Relaxed surfaces of Ti5Ge4 (Pnma)

Miller indices refer to the conventional cell with roughly a = 6.7 Å, b = 12.8 Å, c = 6.8 Å. A slab's termination, or an adsorbate's site, needn't be the most stable one. Unless it was free, the lattice is the bulk crystal's, which may come from another functional.

A (010) slab (16 Ge and 20 Ti atoms), relaxed in r2SCAN:
36
Lattice="6.6513 0 0 0 6.7568 0 0 0 26.4801" pbc="T T F"
Ge 1.271 0.029 7.369
Ge 4.596 3.35 7.369
Ti 5.736 1.122 8.263
Ti 2.411 2.256 8.263
Ti 0.076 4.621 8.262
Ti 3.402 5.514 8.262
Ge 3.678 0.837 9.955
Ge 0.352 2.542 9.955
Ti 1.198 0.005 10.094
Ti 4.524 3.373 10.094
Ge 2.104 4.327 10.082
Ge 5.429 5.808 10.082
Ti 5.686 1.17 11.632
Ti 2.36 2.208 11.632
Ti 0.099 4.569 12.005
Ti 3.425 5.566 12.005
Ge 1.285 0.225 12.747
Ge 4.611 3.153 12.747
Ge 2.041 3.604 13.733
Ge 5.366 6.531 13.733
Ti 3.227 1.191 14.475
Ti 6.552 2.188 14.475
Ti 4.291 4.549 14.848
Ti 0.965 5.586 14.848
Ge 1.222 0.949 16.398
Ge 4.548 2.429 16.398
Ti 2.128 3.384 16.386
Ti 5.453 6.751 16.386
Ge 6.299 4.215 16.525
Ge 2.974 5.92 16.525
Ti 3.249 1.243 18.218
Ti 6.575 2.136 18.218
Ti 4.241 4.501 18.217
Ti 0.915 5.634 18.217
Ge 2.055 3.407 19.111
Ge 5.381 6.728 19.111

A (101) slab (48 Ge and 60 Ti atoms), relaxed in r2SCAN:
108
Lattice="9.4812 0 0 0 12.7931 0 0 0 29.5239" pbc="T T F"
Ge 1.566 3.198 7.45
Ge 7.331 3.198 8.319
Ge 4.8 3.198 8.383
Ti 9.309 1.659 8.635
Ti 9.309 4.737 8.635
Ge 5.218 7.051 8.709
Ge 5.218 12.139 8.709
Ti 3.052 1.327 8.773
Ti 3.052 5.069 8.773
Ge 1.034 6.996 8.841
Ge 1.034 12.193 8.841
Ti 7.775 7.343 8.918
Ti 7.775 11.847 8.918
Ti 5.468 9.595 9.119
Ti 0.807 9.595 9.197
Ti 6.128 1.507 9.906
Ge 1.509 3.198 9.943
Ti 6.128 4.889 9.906
Ti 3.126 8.021 9.909
Ti 3.126 11.169 9.909
Ge 7.846 9.595 10.067
Ge 8.32 0.6 10.872
Ti 3.88 3.198 10.911
Ti 8.584 3.198 10.889
Ge 8.32 5.796 10.872
Ge 3.927 0.478 11.133
Ge 3.927 5.918 11.133
Ti 0.029 7.974 11.435
Ti 0.029 11.215 11.435
Ti 6.291 7.624 11.468
Ge 4.53 9.595 11.538
Ti 6.291 11.566 11.468
Ge 1.987 9.595 11.591
Ti 1.416 1.228 11.676
Ti 1.416 5.168 11.676
Ge 6.286 3.198 12.002
Ge 7.865 9.595 12.659
Ge 0.127 3.198 13.238
Ge 2.651 3.198 13.188
Ti 3.251 7.625 13.156
Ti 3.251 11.565 13.156
Ti 7.841 1.244 13.348
Ti 4.64 1.608 13.269
Ti 4.64 4.789 13.269
Ti 7.841 5.153 13.348
Ge 0.723 6.911 13.644
Ge 0.723 12.279 13.644
Ti 0.818 9.595 13.884
Ti 5.573 9.595 13.916
Ge 5.813 6.907 14.01
Ge 5.813 12.282 14.01
Ge 6.305 3.198 14.605
Ti 7.993 7.994 14.651
Ti 7.993 11.196 14.651
Ti 1.489 1.597 14.873
Ti 1.489 4.799 14.873
Ge 3.176 9.595 14.919
Ge 3.668 0.511 15.514
Ge 3.668 5.886 15.514
Ti 3.908 3.198 15.608
Ti 8.664 3.198 15.64
Ge 8.759 0.514 15.88
Ge 8.759 5.882 15.88
Ti 1.64 7.641 16.176
Ti 1.64 11.549 16.176
Ti 4.841 8.004 16.255
Ge 6.83 9.595 16.336
Ge 9.354 9.595 16.286
Ti 4.841 11.185 16.255
Ti 6.23 1.228 16.368
Ti 6.23 5.168 16.368
Ge 1.616 3.198 16.865
Ge 3.195 9.595 17.522
Ti 8.066 7.625 17.848
Ti 8.066 11.565 17.848
Ge 7.494 3.198 17.932
Ge 4.952 3.198 17.986
Ti 3.19 1.227 18.056
Ti 9.453 1.578 18.089
Ti 9.453 4.819 18.089
Ti 3.19 5.169 18.056
Ge 5.555 6.875 18.391
Ge 5.555 12.315 18.391
Ti 0.897 9.595 18.635
Ti 5.601 9.595 18.613
Ge 1.161 6.997 18.652
Ge 1.161 12.193 18.652
Ge 1.635 3.198 19.457
Ti 6.355 1.624 19.615
Ti 6.355 4.772 19.615
Ti 3.354 7.904 19.618
Ge 7.972 9.595 19.581
Ti 3.354 11.286 19.618
Ti 8.674 3.198 20.327
Ti 4.013 3.198 20.404
Ti 1.706 0.946 20.606
Ti 1.706 5.45 20.606
Ge 8.448 0.6 20.683
Ge 8.448 5.797 20.683
Ge 4.264 0.654 20.815
Ge 4.264 5.742 20.815
Ti 6.429 7.724 20.751
Ti 6.429 11.466 20.751
Ti 0.172 8.056 20.889
Ti 0.172 11.134 20.889
Ge 4.682 9.595 21.141
Ge 2.15 9.595 21.205
Ge 7.915 9.595 22.074

A (031) slab (48 Ge and 60 Ti atoms), relaxed in r2SCAN:
108
Lattice="6.6513 0 0 0 23.9697 0 0 0 25.2091" pbc="T T F"
Ti 4.286 0.773 7.422
Ti 5.691 12.757 7.422
Ge 5.372 3.085 7.584
Ge 5.52 9.921 7.553
Ge 4.605 15.069 7.584
Ge 4.457 21.906 7.553
Ti 0.87 1.719 8.024
Ti 2.455 13.704 8.024
Ti 1.136 10.917 8.087
Ti 2.19 22.901 8.087
Ge 4.61 6.108 8.336
Ge 3.643 11.412 8.301
Ge 5.367 18.093 8.336
Ge 6.334 23.396 8.301
Ti 6.437 7.869 8.856
Ti 3.54 19.854 8.856
Ti 3.293 3.701 9.124
Ti 0.032 15.686 9.124
Ge 2.095 6.135 9.246
Ti 3.552 8.781 9.247
Ge 1.23 18.12 9.246
Ti 6.425 20.766 9.247
Ge 2.955 1.032 9.495
Ti 6.537 4.596 9.501
Ge 0.371 13.017 9.495
Ti 3.44 16.581 9.501
Ti 5.463 1.665 9.933
Ti 4.514 13.65 9.933
Ti 5.604 10.952 10.069
Ti 4.373 22.937 10.069
Ge 1.29 9.586 10.372
Ge 2.036 21.571 10.372
Ge 1.193 2.553 10.484
Ge 2.133 14.538 10.484
Ti 2.416 11.848 10.589
Ti 0.91 23.833 10.589
Ti 4.34 6.376 10.904
Ti 5.637 18.361 10.904
Ge 5.405 8.65 11.182
Ge 4.572 20.635 11.182
Ge 4.597 3.703 11.312
Ge 5.38 15.688 11.312
Ti 1.055 7.271 11.413
Ti 2.27 19.256 11.413
Ti 2.19 4.593 11.694
Ti 1.136 16.578 11.694
Ge 5.359 0.081 12.09
Ge 4.618 12.065 12.09
Ti 3.213 1.658 12.2
Ge 6.365 5.237 12.159
Ti 0.112 13.643 12.2
Ge 3.612 17.222 12.159
Ti 3.238 9.506 12.4
Ti 0.088 21.491 12.4
Ti 6.564 2.479 12.809
Ti 3.413 14.464 12.809
Ge 3.04 6.748 13.05
Ti 6.539 10.327 13.01
Ge 0.286 18.733 13.05
Ti 3.438 22.311 13.01
Ge 2.033 11.904 13.119
Ge 1.292 23.889 13.119
Ti 5.516 7.392 13.515
Ti 4.461 19.376 13.515
Ti 4.381 4.714 13.796
Ti 5.596 16.698 13.796
Ge 1.272 8.282 13.897
Ge 2.054 20.267 13.897
Ge 2.079 3.335 14.027
Ge 1.247 15.32 14.027
Ti 1.015 5.609 14.305
Ti 2.311 17.594 14.305
Ti 5.741 0.136 14.62
Ti 4.236 12.121 14.62
Ge 4.519 9.431 14.725
Ge 5.458 21.416 14.725
Ge 4.616 2.399 14.837
Ge 5.361 14.384 14.837
Ti 2.278 1.033 15.14
Ti 1.047 13.018 15.14
Ti 2.137 10.32 15.276
Ti 1.188 22.305 15.276
Ti 3.211 7.389 15.708
Ge 6.28 10.952 15.714
Ti 0.115 19.374 15.708
Ge 3.697 22.937 15.714
Ti 0.227 3.204 15.962
Ge 5.421 5.85 15.963
Ti 3.099 15.189 15.962
Ge 4.556 17.834 15.963
Ti 6.619 8.284 16.085
Ti 3.358 20.269 16.085
Ti 3.112 4.116 16.353
Ti 0.214 16.101 16.353
Ge 0.317 0.573 16.908
Ge 1.284 5.877 16.873
Ge 3.009 12.558 16.908
Ge 2.041 17.862 16.873
Ti 4.461 1.068 17.122
Ti 5.516 13.053 17.122
Ti 4.196 10.266 17.185
Ti 5.781 22.251 17.185
Ge 2.047 8.9 17.625
Ge 1.279 20.885 17.625
Ge 2.195 2.063 17.656
Ge 1.131 14.048 17.656
Ti 0.961 11.212 17.787
Ti 2.365 23.197 17.787

A (111) slab (48 Ge and 60 Ti atoms), relaxed in r2SCAN:
108
Lattice="9.4812 0 0 4.6661 13.643 0 0 0 28.8434" pbc="T T F"
Ge 2.493 6.704 7.286
Ge 9.507 6.794 7.385
Ti 4.344 8.172 8.112
Ti 7.789 8.463 8.425
Ti 10.733 4.657 8.489
Ge 3.547 3.515 8.59
Ge 6.125 6.387 8.603
Ti 4.636 1.326 8.701
Ge 8.565 3.231 8.875
Ge 9.9 10.306 8.945
Ge 7.659 13.135 8.95
Ti 1.503 1.766 9.106
Ge 5.66 10.139 9.11
Ti 12.433 10.548 9.272
Ti 10.832 7.9 9.383
Ti 3.775 5.928 9.575
Ti 8.463 5.945 9.604
Ti 6.093 3.942 9.825
Ti 10.095 12.616 10.138
Ti 5.439 12.668 10.247
Ti 7.776 10.845 10.377
Ti 7.958 1.226 10.529
Ge 3.532 8.387 10.587
Ge 10.955 5.642 10.793
Ge 8.609 8.424 10.873
Ge 5.423 1.554 10.996
Ti 6.087 7.559 11.09
Ge 12.484 12.334 11.105
Ti 3.011 3.284 11.264
Ti 9.3 3.684 11.362
Ti 3.193 0.186 11.481
Ge 0.984 1.407 11.513
Ti 10.97 9.914 11.723
Ge 7.32 5.221 11.838
Ti 4.7 10.311 11.801
Ge 4.764 5.178 11.857
Ti 9.305 6.65 12.521
Ge 6.663 11.766 12.521
Ge 9.223 11.76 12.462
Ti 3.037 6.978 12.719
Ti 6.158 3.126 12.897
Ti 6.306 0.008 13.149
Ge 8.343 1.897 13.141
Ti 4.648 13.237 13.068
Ge 10.98 4.68 13.178
Ti 7.934 9.379 13.326
Ge 3.928 1.741 13.387
Ge 5.408 8.542 13.507
Ge 12.497 11.329 13.525
Ge 10.511 8.392 13.883
Ti 6.119 6.131 13.966
Ti 8.582 4.367 14.128
Ti 1.407 2.25 14.19
Ti 3.854 4.347 14.154
Ti 5.478 10.942 14.689
Ti 10.232 10.923 14.715
Ti 7.925 13.04 14.653
Ti 3.213 9.158 14.877
Ge 8.303 6.898 14.961
Ge 6.317 3.961 15.318
Ge 3.924 6.748 15.337
Ti 10.88 5.911 15.517
Ge 5.405 13.549 15.456
Ti 7.841 1.639 15.695
Ge 7.833 10.61 15.666
Ge 10.47 13.393 15.702
Ti 4.685 2.053 15.775
Ti 12.655 12.163 15.947
Ti 6.295 8.312 16.125
Ge 2.669 3.524 16.322
Ti 9.508 8.64 16.322
Ge 9.591 3.53 16.381
Ti 4.632 4.979 17.043
Ge 4.568 10.112 16.986
Ge 11.493 10.069 17.005
Ti 7.843 5.376 17.121
Ge 3.682 0.24 17.33
Ti 1.473 1.461 17.362
Ti 9.513 11.606 17.481
Ti 6.321 12.006 17.579
Ge 6.33 2.956 17.739
Ge 8.724 0.093 17.847
Ti 3.245 7.731 17.754
Ge 10.204 6.866 17.97
Ge 7.859 9.648 18.051
Ti 6.189 0.421 18.314
Ge 5.8 6.903 18.256
Ti 1.556 4.445 18.466
Ti 3.893 2.621 18.596
Ti 8.719 2.674 18.705
Ti 12.72 11.348 19.018
Ti 10.351 9.345 19.239
Ti 5.557 9.362 19.269
Ti 7.982 7.39 19.46
Ti 6.381 4.741 19.571
Ge 3.672 5.15 19.733
Ti 7.829 13.524 19.737
Ge 1.673 2.155 19.893
Ge 8.914 4.984 19.899
Ge 10.249 12.059 19.969
Ti 9.511 0.321 20.142
Ge 3.207 8.903 20.241
Ge 5.785 11.774 20.253
Ti 11.024 6.827 20.419
Ti 8.08 10.633 20.354
Ti 4.988 7.118 20.732
Ge 9.306 8.496 21.458
Ge 6.839 8.585 21.557

A (121) slab (48 Ge and 60 Ti atoms), relaxed in r2SCAN:
108
Lattice="9.4812 0 0 -0.1491 15.9228 0 0 0 25.6412" pbc="T T F"
Ge 7.639 14.613 7.097
Ti 9.313 0.604 7.559
Ge 7.291 6.307 7.608
Ge 3.519 9.701 7.563
Ge 4.85 6.329 7.747
Ge 8.576 9.862 7.741
Ti 6.098 8.751 7.869
Ti 6.362 0.962 8.032
Ge 8.399 2.839 7.964
Ti 7.682 12.172 7.981
Ge 3.929 2.408 8.172
Ti 6.093 3.926 8.168
Ti 0.573 13.942 8.264
Ti 5.447 14.005 8.397
Ti 9.197 7.592 8.634
Ge 1.478 5.632 8.755
Ge 2.991 13.269 8.891
Ti 1.451 10.782 8.985
Ti 3.131 7.753 9.143
Ti 4.715 11.183 9.153
Ti 3.174 15.906 9.225
Ti 1.43 2.915 9.255
Ti 8.593 4.933 9.538
Ti 3.807 4.852 9.564
Ge 0.799 0.253 9.755
Ti 7.88 14.728 9.797
Ti 6.173 6.624 10.049
Ge 9.209 12.42 10.18
Ge 5.664 15.868 10.249
Ge 6.627 12.45 10.273
Ge 5.361 9.027 10.393
Ti 7.856 9.906 10.395
Ti 7.855 1.807 10.464
Ge 0.962 8.753 10.578
Ti 4.645 2.174 10.684
Ge 6.339 4.164 10.659
Ge 2.978 11.729 11.056
Ge 8.349 7.107 11.159
Ti 4.59 13.705 11.181
Ti 1.477 14.082 11.358
Ge 0.109 3.536 11.546
Ge 2.681 3.556 11.544
Ti 1.415 6.026 11.504
Ge 3.941 6.849 11.508
Ti 3.136 9.268 11.8
Ge 3.521 15.914 11.911
Ti 1.494 1.258 12.01
Ti 0.725 10.995 12.102
Ti 5.436 11.041 12.115
Ge 8.613 15.67 12.084
Ti 4.678 4.736 12.598
Ge 6.347 2.655 12.69
Ti 7.919 13.057 12.658
Ti 7.869 5.078 12.843
Ti 6.278 8.023 12.798
Ti 6.228 0.044 12.983
Ti -0.012 8.365 13.044
Ge 7.8 10.446 12.951
Ti 3.941 2.106 13.539
Ti 8.711 2.059 13.526
Ti 3.172 11.843 13.631
Ge 5.385 13.353 13.557
Ge 0.996 13.109 13.73
Ti 1.53 3.833 13.841
Ge 0.725 6.251 14.133
Ti 3.251 7.074 14.137
Ge 1.985 9.545 14.097
Ge 4.558 9.564 14.095
Ti 3.04 14.941 14.283
Ge 5.799 5.994 14.483
Ti -0.073 15.318 14.46
Ge 1.688 1.372 14.585
Ge 7.808 8.937 14.982
Ti 0.021 10.927 14.958
Ge 3.704 4.348 15.063
Ti 6.291 3.194 15.246
Ge 8.786 4.073 15.248
Ti 6.292 11.294 15.177
Ge 7.521 0.651 15.368
Ge 8.334 13.156 15.392
Ge 4.938 0.681 15.461
Ti 7.975 6.477 15.592
Ti 6.118 14.295 15.844
Ge 3.867 12.848 15.886
Ti 0.859 8.248 16.077
Ti 5.554 8.168 16.103
Ti 3.236 10.186 16.387
Ti 1.343 13.118 16.416
Ti 9.433 1.917 16.488
Ti 1.535 5.348 16.498
Ti 3.215 2.319 16.656
Ge 1.526 15.754 16.75
Ge 3.188 7.469 16.886
Ti 4.95 5.508 17.007
Ti 8.551 15.019 17.244
Ti 3.944 15.081 17.377
Ti 8.054 9.175 17.473
Ge 0.737 10.693 17.47
Ti 7.786 12.139 17.609
Ti 6.465 0.929 17.66
Ge 5.748 10.262 17.677
Ti 8.049 4.35 17.773
Ge 5.572 3.239 17.9
Ge 9.297 6.771 17.894
Ge 6.856 6.794 18.033
Ge 1.147 3.4 18.078
Ti 4.834 12.497 18.082
Ge 6.359 14.41 18.544

A (021) slab (48 Ge and 60 Ti atoms), relaxed in r2SCAN:
108
Lattice="6.6513 0 0 0 18.6085 0 0 0 27.7163" pbc="T T F"
Ge 0.188 8.658 7.275
Ge 4.485 17.471 7.292
Ge 5.323 13.608 7.401
Ti 4.274 1.627 7.693
Ti 5.987 6.36 7.769
Ti 6.639 11.328 7.754
Ge 1.482 4.824 7.904
Ti 4.482 9.077 8.11
Ti 2.224 18.33 8.059
Ge 6.359 0.151 8.307
Ge 5.435 3.876 8.253
Ge 1.25 13.625 8.345
Ti 3.513 15.282 8.289
Ti 2.097 7.183 8.408
Ti 3.406 12.073 8.436
Ti 0.971 2.392 8.451
Ge 2.084 9.809 8.551
Ti 6.456 16.072 8.803
Ge 4.516 7.018 9.726
Ge 2.993 1.602 9.838
Ti 3.264 4.424 9.797
Ge 5.388 10.711 9.82
Ti 5.658 13.417 9.988
Ti 4.377 18.051 9.963
Ge 2.041 16.672 10.113
Ti 5.492 2.163 10.308
Ti 0.091 8.495 10.292
Ti 6.562 5.206 10.426
Ti 1.16 11.518 10.371
Ti 0.928 0.275 10.671
Ti 2.327 14.211 10.709
Ge 4.616 15.605 10.689
Ge 2.068 6.688 10.902
Ti 3.377 9.249 10.944
Ge 3.638 12.055 11.013
Ge 1.203 2.941 11.058
Ge 4.564 3.893 12.009
Ge 5.354 0.19 12.134
Ti 0.107 16.199 12.072
Ge 0.322 13.413 12.164
Ti 4.347 6.551 12.276
Ti 5.681 11.242 12.402
Ge 1.283 9.824 12.472
Ti 3.209 1.707 12.623
Ti 2.176 4.663 12.702
Ti 4.495 13.914 12.734
Ti 3.424 16.92 12.767
Ge 5.356 8.768 12.876
Ti 0.976 7.376 13.074
Ti 2.295 12.034 13.131
Ge 6.349 5.19 13.242
Ge 1.26 18.446 13.166
Ti 6.563 2.393 13.309
Ge 2.12 14.693 13.377
Ge 5.445 15.673 14.339
Ti 3.238 9.365 14.407
Ge 3.024 6.568 14.474
Ti 4.302 4.382 14.643
Ge 4.586 11.92 14.55
Ti 5.62 18.332 14.586
Ge 2.031 2.99 14.84
Ti 0.099 13.446 14.95
Ti 5.502 7.095 15.014
Ti 1.169 16.452 14.983
Ti 6.535 10.051 15.093
Ge 4.608 1.933 15.244
Ti 2.355 0.516 15.314
Ti 1.021 5.207 15.441
Ge 2.028 11.567 15.582
Ti 3.432 14.167 15.644
Ge 3.647 16.953 15.552
Ge 1.238 7.864 15.707
Ge 4.529 8.817 16.658
Ge 0.312 18.312 16.703
Ti 0.052 2.509 16.772
Ge 5.393 5.07 16.814
Ti 4.254 11.482 17.045
Ge 1.29 14.762 17.027
Ti 5.653 16.155 17.007
Ti 4.486 0.239 17.346
Ti 3.236 6.552 17.29
Ti 3.416 3.263 17.424
Ti 2.166 9.595 17.409
Ge 5.367 13.694 17.603
Ti 2.332 16.949 17.728
Ti 1.052 12.315 17.753
Ge 2.062 1.046 17.897
Ti 6.589 7.334 17.92
Ge 6.318 10.156 17.878
Ge 1.19 4.739 17.99
Ti 3.13 14.294 18.913
Ge 5.41 1.949 19.165
Ti 5.422 4.575 19.309
Ti 4.296 9.366 19.266
Ti 0.08 18.294 19.28
Ge 3.033 11.607 19.409
Ti 0.187 15.084 19.428
Ge 4.576 16.741 19.371
Ge 2.109 7.882 19.464
Ti 1.157 2.681 19.607
Ti 5.55 12.036 19.658
Ge 4.808 6.933 19.812
Ti 2.662 5.398 19.947
Ti 3.314 0.43 19.963
Ti 0.948 10.131 20.023
Ge 1.997 16.758 20.315
Ge 3.513 3.1 20.441
Ge 1.16 12.895 20.424
